Relaxed point defects in KAgLa2Te4 (P21/c)

Each is one defect in a periodic cell, named by the atoms that it adds and removes. Nearby atoms may have rearranged, and its site needn't be the most stable one. Unless it was free, the lattice is the bulk crystal's, which may come from another functional.

La in place of one Te atom (Ag8K8La17Te31, charge -3), loosely relaxed in r2SCAN:
64
Lattice="1.3559 9.3718 -8.0039 1.3559 -9.3718 -8.0039 -15.6794 0 0.0198" pbc="T T T"
La -1.23 -1.215 -14.718
K -5.524 1.178 -13.988
La -9.481 -1.433 -13.391
La -12.314 1.228 -13.13
Te 0.242 1.05 -12.905
Ag -12.508 -3.635 -12.542
Te -3.462 -1.204 -12.301
Te -3.425 3.479 -12.332
Te -8.417 1.214 -11.831
Te -8.14 -3.658 -11.61
Ag 0.856 3.469 -11.517
Te -11.957 -1.165 -11.213
Te -12.018 3.474 -10.974
La -1.878 -3.539 -10.654
La -1.909 5.851 -10.684
La -1.962 1.132 -10.592
K -6.18 -5.94 -9.961
K -6.233 -1.165 -10.025
K -6.227 3.469 -10.045
La -10.47 5.97 -9.468
La -10.515 -3.441 -9.293
La -10.512 1.079 -9.281
Te -0.373 -5.923 -9.101
Te -0.322 -1.215 -9.026
Te -0.4 3.52 -8.999
Ag -12.806 -1.222 -8.402
Te -4.1 -8.185 -8.252
Te -4.081 -3.556 -8.276
Te -4.168 1.119 -8.258
Te -4.143 5.817 -8.303
Ag 0.669 -8.235 -7.932
Te -8.924 3.51 -7.785
Te -8.693 8.181 -7.774
Te -8.9 -5.823 -7.699
Te -8.849 -1.171 -7.663
Ag -12.635 9.067 -7.748
Ag 0.161 1.15 -7.573
Te -12.861 -3.797 -7.152
Te -12.762 1.279 -6.955
Te -12.63 5.868 -7.04
La -2.45 -5.883 -6.628
La -2.535 -1.222 -6.648
La -2.595 3.474 -6.631
K -6.844 -3.527 -6.043
K -6.91 1.181 -5.996
K -6.866 5.789 -6.022
La -11.266 -1.213 -5.362
La -11.101 3.489 -5.388
La -10.929 -5.443 -5.256
Te -0.974 -3.518 -4.967
Te -1.043 1.126 -5.02
Te -1.055 5.844 -5.031
Ag -13.367 -3.376 -4.371
Te -4.82 -1.223 -4.351
Te -4.836 3.522 -4.3
Te -9.594 1.118 -3.736
Te -9.373 -3.313 -3.623
Ag -0.388 3.471 -3.595
Te -13.296 3.47 -2.969
Te -13.5 -0.985 -2.828
La -3.294 1.128 -2.692
K -7.437 -1.084 -2.006
La -11.733 1.133 -1.32
Te -1.833 -1.176 -1.088

La in place of one Te atom (Ag8K8La17Te31, charge +2, atomic moments summing to 0.5 μB), loosely relaxed in r2SCAN:
64
Lattice="1.3559 9.3718 -8.0039 1.3559 -9.3718 -8.0039 -15.6794 0 0.0198" pbc="T T T"
La -1.176 -1.217 -14.663
K -5.464 1.207 -14.005
La -9.78 -1.085 -13.362
Te 0.313 -3.54 -12.97
Te 0.38 1.097 -13.023
Ag -12.542 -3.356 -12.431
Te -3.395 -1.18 -12.271
Te -3.367 3.457 -12.218
Te -8.178 -3.447 -11.786
Te -8.143 1.201 -11.677
Ag 1.019 3.401 -11.538
Te -11.969 -1.013 -10.993
Te -11.906 3.575 -10.926
Te -12.024 -5.65 -10.803
La -1.992 -3.559 -10.714
La -1.774 1.112 -10.629
La -1.775 5.764 -10.627
K -6.172 -5.841 -10.014
K -6.124 -1.183 -9.974
K -6.123 3.525 -9.929
La -10.278 -3.328 -9.43
La -10.369 1.238 -9.313
La -10.442 5.959 -9.289
Te -0.44 -6.01 -9.089
Te -0.224 3.438 -9.004
Te -0.18 -1.386 -8.932
Ag -13.232 8.377 -8.412
Te -4.097 -8.255 -8.324
Te -4.092 -3.561 -8.252
Te -4.023 1.094 -8.294
Te -4.007 5.818 -8.309
Ag -12.703 -1.377 -8.242
Te -8.946 -5.735 -7.705
Te -8.91 3.578 -7.666
Te -8.893 8.321 -7.698
Te -8.833 -1.112 -7.648
Ag 0.309 -8.321 -7.514
La -14.346 -3.902 -7.53
Ag 0.3 1.094 -7.515
Te -12.631 -7.945 -6.953
Te -12.611 1.204 -6.985
Te -12.72 5.971 -6.979
La -2.475 3.45 -6.659
La -2.638 -5.971 -6.614
La -2.549 -1.223 -6.643
K -6.796 5.898 -6.063
K -6.83 -3.532 -5.963
K -6.819 1.178 -5.99
La -11.19 3.6 -5.359
La -11.087 -1.116 -5.296
La -10.964 -5.816 -5.186
Te -0.815 -3.629 -5.142
Te -0.971 1.069 -4.994
Ag -13.315 -3.481 -4.643
Te -4.74 -1.312 -4.284
Te -4.771 3.474 -4.323
Te -9.615 1.282 -3.725
Te -9.517 -3.455 -3.642
Ag -0.413 3.435 -3.612
Te -13.348 -1.1 -2.963
La -3.288 1.04 -2.738
K -7.512 -1.161 -1.991
La -11.795 1.241 -1.347
Te -1.691 -1.218 -1.045

La in place of one Te atom (Ag8K8La17Te31, charge +4, atomic moments summing to 0.5 μB), relaxed in r2SCAN:
64
Lattice="1.3559 9.3718 -8.0039 1.3559 -9.3718 -8.0039 -15.6794 0 0.0198" pbc="T T T"
La -1.106 -1.277 -14.668
K -5.262 0.985 -13.915
La -9.621 -1.13 -13.399
Te 0.528 1.171 -13.105
Ag -12.471 -3.387 -12.526
Te -3.243 -1.241 -12.255
Te -3.382 3.425 -12.275
Te -8.066 1.205 -11.758
Te -8.134 -3.474 -11.69
Ag 0.882 3.398 -11.37
Te -11.978 -0.972 -11.106
Te -11.906 3.645 -11.058
Te -11.82 -5.718 -10.931
La -1.789 -3.569 -10.652
La -1.754 1.103 -10.588
La -1.872 5.714 -10.61
K -5.94 -5.853 -10.122
K -6.011 -1.164 -10.016
K -6.038 3.506 -9.942
La -10.466 -3.187 -9.578
La -10.289 1.229 -9.348
La -10.315 5.985 -9.336
Te -0.271 8 -9.093
Te -0.244 -6 -9.023
Te -0.246 -1.275 -8.983
Te -0.211 3.465 -8.913
Ag -13.159 -1.056 -8.519
Ag -13.183 8.239 -8.495
Te -4.029 -8.303 -8.32
Te -4.036 -3.529 -8.283
Te -3.97 1.117 -8.288
Te -3.993 5.797 -8.24
Te -8.781 -1.167 -7.765
Te -8.835 3.592 -7.762
Te -8.806 8.375 -7.775
Ag 0.398 -8.528 -7.706
Ag 0.362 1.075 -7.513
Te -12.403 -8.092 -7.063
Te -12.44 -3.462 -7.01
Te -12.492 1.235 -7.018
Te -12.561 5.93 -7.035
La -2.696 -5.94 -6.7
La -2.476 -1.178 -6.647
La -2.428 3.426 -6.603
La -14.503 -5.816 -6.181
K -6.675 -3.434 -5.95
K -6.699 1.18 -6.02
K -6.719 5.859 -6
La -10.932 -1.074 -5.383
La -11.033 3.611 -5.395
La -10.932 -5.789 -5.147
Te -0.911 -3.646 -5.02
Te -0.846 1.062 -4.971
Te -0.92 5.806 -4.981
Ag -13.797 -3.219 -4.465
Te -4.652 -1.27 -4.268
Te -4.637 3.466 -4.284
Te -9.438 -3.435 -3.713
Te -9.461 1.287 -3.73
Ag -0.306 3.428 -3.573
Te -13.308 -1.01 -3.039
La -3.151 1.056 -2.707
K -7.386 -1.184 -2.008
La -11.756 1.107 -1.581

La in place of one Te atom (Ag8K8La17Te31, charge -2, atomic moments summing to 0.4 μB), loosely relaxed in r2SCAN:
64
Lattice="1.3559 9.3718 -8.0039 1.3559 -9.3718 -8.0039 -15.6794 0 0.0198" pbc="T T T"
Ag 2.498 0.34 -15.712
Ag -10.814 1.29 -14.884
La -1.19 -1.263 -14.747
K -5.487 1.102 -14.063
La -9.815 -1.122 -13.463
Te 0.339 1.053 -13.042
Ag -12.507 -3.512 -12.54
Te -3.409 -1.256 -12.342
Te -3.469 3.391 -12.301
Te -8.215 -3.493 -11.78
Te -8.099 1.085 -11.663
Ag 0.894 3.327 -11.398
Te -11.911 3.52 -11.144
Te -12.006 -1.167 -11.024
La -1.891 -3.608 -10.697
La -1.876 1.069 -10.669
La -1.919 5.696 -10.686
K -6.125 -5.888 -10.091
K -6.132 -1.262 -10.021
K -6.146 3.453 -9.996
La -10.404 -3.515 -9.423
La -10.394 1.125 -9.423
La -10.442 5.874 -9.383
Te -0.444 8.008 -9.15
Te -0.384 -5.994 -9.091
Te -0.336 -1.32 -9.038
Te -0.33 3.422 -8.963
Ag -13.199 -1.218 -8.455
Te -4.136 -8.324 -8.371
Te -4.11 -3.566 -8.334
Te -4.087 1.066 -8.291
Te -4.1 5.739 -8.286
Te -8.748 -5.815 -7.853
Te -8.89 3.474 -7.767
Te -8.889 -1.192 -7.739
Te -8.866 8.156 -7.745
Ag 0.264 1.033 -7.565
Te -12.634 5.854 -7.055
Te -12.606 -3.589 -6.989
Te -12.597 1.167 -7.044
La -2.656 -5.985 -6.718
La -2.555 -1.28 -6.686
La -2.539 3.393 -6.643
La -14.533 -6.194 -6.275
K -6.82 -3.573 -6.042
K -6.854 1.109 -6.03
K -6.854 5.808 -6.046
La -10.788 -5.894 -5.351
La -11.128 3.55 -5.403
La -11.094 -1.181 -5.313
Te -0.974 -3.695 -5.064
Te -1.028 5.795 -5.052
Te -0.976 1.018 -5.034
Ag -13.871 -3.313 -4.426
Te -4.79 -1.314 -4.336
Te -4.786 3.427 -4.338
Te -9.466 -3.467 -3.672
Te -9.56 1.191 -3.741
Ag -0.475 3.407 -3.617
Te -13.29 -1.107 -2.956
Te -13.329 3.509 -3.005
La -3.244 1.026 -2.702
K -7.514 -1.202 -2.014
La -11.78 1.173 -1.298

La in place of one K atom (Ag8K7La17Te32, charge +2), relaxed in r2SCAN:
64
Lattice="1.3559 9.3718 -8.0039 1.3559 -9.3718 -8.0039 -15.6794 0 0.0198" pbc="T T T"
La -1.203 -1.175 -14.641
La -5.462 1.172 -14.003
La -9.758 -1.186 -13.342
Te 0.3 -3.474 -12.984
Te 0.355 1.149 -13.019
Ag -12.563 -3.501 -12.453
Te -3.589 -1.051 -12.369
Te -3.573 3.402 -12.392
Te -7.989 1.192 -11.842
Te -8.209 -3.517 -11.705
Ag 0.964 3.495 -11.561
Te -11.928 -5.845 -10.956
Te -11.937 -1.16 -10.981
Te -11.893 3.506 -10.976
La -1.919 -3.529 -10.633
La -1.853 1.183 -10.634
La -1.908 5.837 -10.64
K -6.131 -5.823 -10.064
K -6.159 -1.197 -9.929
K -6.139 3.555 -9.93
La -10.371 1.16 -9.355
La -10.408 -3.491 -9.344
La -10.426 5.871 -9.345
Te -0.348 -5.85 -9.015
Te -0.371 -1.181 -9.04
Te -0.316 3.519 -9.036
Ag -13.242 -1.186 -8.461
Ag -13.259 8.236 -8.435
Te -4.087 -3.504 -8.251
Te -4.073 1.172 -8.287
Te -4.085 5.872 -8.259
Te -4.289 -8.207 -8.18
Te -8.889 -1.159 -7.695
Te -8.889 3.511 -7.733
Te -8.708 -5.995 -7.633
Te -8.724 8.335 -7.615
Ag 0.274 -8.205 -7.546
Ag 0.268 1.169 -7.545
Te -12.586 -8.171 -6.973
Te -12.654 -3.543 -6.997
Te -12.596 1.186 -7.036
Te -12.648 5.884 -6.987
La -2.525 -5.863 -6.651
La -2.545 -1.146 -6.637
La -2.512 3.509 -6.644
K -6.835 -3.44 -5.99
K -6.816 1.174 -5.995
K -6.838 5.787 -6
La -11.084 -5.814 -5.353
La -11.108 3.532 -5.355
La -11.137 -1.175 -5.342
Te -1.06 -3.524 -4.997
Te -0.973 1.168 -4.98
Ag -13.923 -3.527 -4.453
Te -4.76 -1.181 -4.256
Te -4.759 3.527 -4.292
Te -9.569 -3.514 -3.695
Te -9.576 1.189 -3.736
Ag -0.412 3.531 -3.534
Te -13.349 -1.17 -2.962
La -3.229 1.182 -2.67
K -7.507 -1.194 -2.062
La -11.783 1.159 -1.393
Te -1.755 -1.179 -1.019

La in place of one Ag atom (Ag7K8La17Te32, charge +2), relaxed in r2SCAN:
64
Lattice="1.3559 9.3718 -8.0039 1.3559 -9.3718 -8.0039 -15.6794 0 0.0198" pbc="T T T"
Te -11.313 0.931 -15.131
La -1.437 -1.073 -14.511
K -5.484 1.19 -13.974
La -9.613 -1.254 -13.247
Te 0.321 -3.384 -13.037
Te 0.367 1.188 -12.988
Ag -12.592 -3.61 -12.422
Te -3.434 3.504 -12.315
Te -3.483 -1.109 -12.133
Te -8.234 1.192 -11.761
Te -8.176 -3.596 -11.681
Ag 0.944 3.532 -11.532
Te -11.97 -1.21 -11.048
Te -11.909 3.528 -10.946
La -2.06 5.818 -10.673
La -1.845 -3.439 -10.585
La -1.818 1.252 -10.59
K -6.114 -5.808 -9.955
K -6.102 3.468 -10.005
K -6.137 -1.149 -9.944
La -10.46 -3.554 -9.372
La -10.435 1.105 -9.381
La -10.107 5.72 -9.381
Te -0.307 -5.795 -9.017
Te -0.322 -1.089 -8.958
Te -0.277 3.665 -8.978
La -13.659 7.81 -8.7
Ag -13.2 -1.201 -8.502
Te -4.151 -8.096 -8.251
Te -4.045 1.22 -8.266
Te -4.035 -3.445 -8.234
Te -4.165 5.89 -8.224
Te -8.847 -1.205 -7.783
Te -8.904 -5.88 -7.697
Te -8.811 3.397 -7.707
Te -8.834 8.181 -7.696
Ag 0.199 -8.111 -7.525
Ag 0.253 1.295 -7.492
Te -12.691 -3.562 -7.023
Te -12.597 1.127 -6.979
Te -12.461 5.667 -6.925
La -2.507 -5.802 -6.627
La -2.533 -1.084 -6.598
La -2.528 3.582 -6.634
K -6.777 -3.511 -6.051
K -6.76 1.159 -6.028
K -6.847 5.891 -5.968
La -11.006 -1.246 -5.477
La -11.165 -5.881 -5.392
La -10.978 3.361 -5.293
Te -1.055 -3.418 -4.878
Te -0.998 1.25 -4.943
Ag -13.933 -3.578 -4.5
Te -4.801 -1.131 -4.288
Te -4.815 3.684 -4.319
Te -9.487 -3.605 -3.818
Te -9.456 1.059 -3.735
Ag -0.39 3.64 -3.551
Te -13.125 -1.231 -3.05
Te -13.251 3.404 -2.996
La -3.391 1.384 -2.735
K -7.456 -1.185 -1.987
La -11.583 1.172 -1.38
Te -2.228 -0.997 -1.018

La in place of one Ag atom (Ag7K8La17Te32, charge +1, atomic moments summing to 0.5 μB), relaxed in r2SCAN:
64
Lattice="1.3559 9.3718 -8.0039 1.3559 -9.3718 -8.0039 -15.6794 0 0.0198" pbc="T T T"
Te -11.286 0.949 -15.121
La -1.406 -1.085 -14.532
K -5.496 1.18 -13.976
La -9.642 -1.261 -13.243
Te 0.326 -3.39 -13.021
Te 0.355 1.191 -12.992
Ag -12.558 -3.617 -12.38
Te -3.436 3.511 -12.309
Te -3.474 -1.116 -12.151
Te -8.226 1.175 -11.759
Te -8.164 -3.591 -11.673
Ag 0.938 3.542 -11.534
Te -11.977 -1.204 -11.022
Te -11.936 3.483 -10.998
La -2.043 5.836 -10.668
La -1.841 -3.441 -10.586
La -1.824 1.251 -10.594
K -6.118 -5.815 -9.966
K -6.146 -1.149 -9.96
K -6.145 3.487 -9.999
La -10.453 -3.553 -9.365
La -10.421 1.122 -9.365
La -10.302 5.781 -9.382
Te -0.315 -5.802 -9.014
Te -0.326 -1.088 -8.958
Te -0.29 3.654 -8.981
La -13.552 7.788 -8.742
Ag -13.188 -1.212 -8.477
Te -4.152 -8.107 -8.251
Te -4.049 1.224 -8.266
Te -4.042 -3.445 -8.233
Te -4.161 5.886 -8.225
Te -8.833 -1.207 -7.792
Te -8.881 -5.879 -7.707
Te -8.828 3.409 -7.728
Te -8.859 8.178 -7.687
Ag 0.223 -8.135 -7.529
Ag 0.269 1.295 -7.487
Te -12.683 -3.574 -7.018
Te -12.59 1.129 -6.985
Te -12.509 5.666 -6.849
La -2.51 -5.806 -6.625
La -2.536 -1.082 -6.599
La -2.524 3.586 -6.628
K -6.799 -3.513 -6.039
K -6.78 1.173 -6.04
K -6.867 5.872 -5.99
La -11.131 -5.874 -5.382
La -10.981 -1.263 -5.445
La -10.977 3.386 -5.321
Te -1.053 -3.422 -4.898
Te -1.004 1.251 -4.947
Ag -13.91 -3.552 -4.47
Te -4.811 -1.129 -4.296
Te -4.804 3.674 -4.311
Te -9.495 -3.614 -3.797
Te -9.43 1.078 -3.737
Ag -0.368 3.636 -3.54
Te -13.133 -1.116 -3.162
Te -13.246 3.394 -2.963
La -3.377 1.354 -2.716
K -7.489 -1.208 -1.985
La -11.571 1.168 -1.394
Te -2.179 -1.025 -1.02
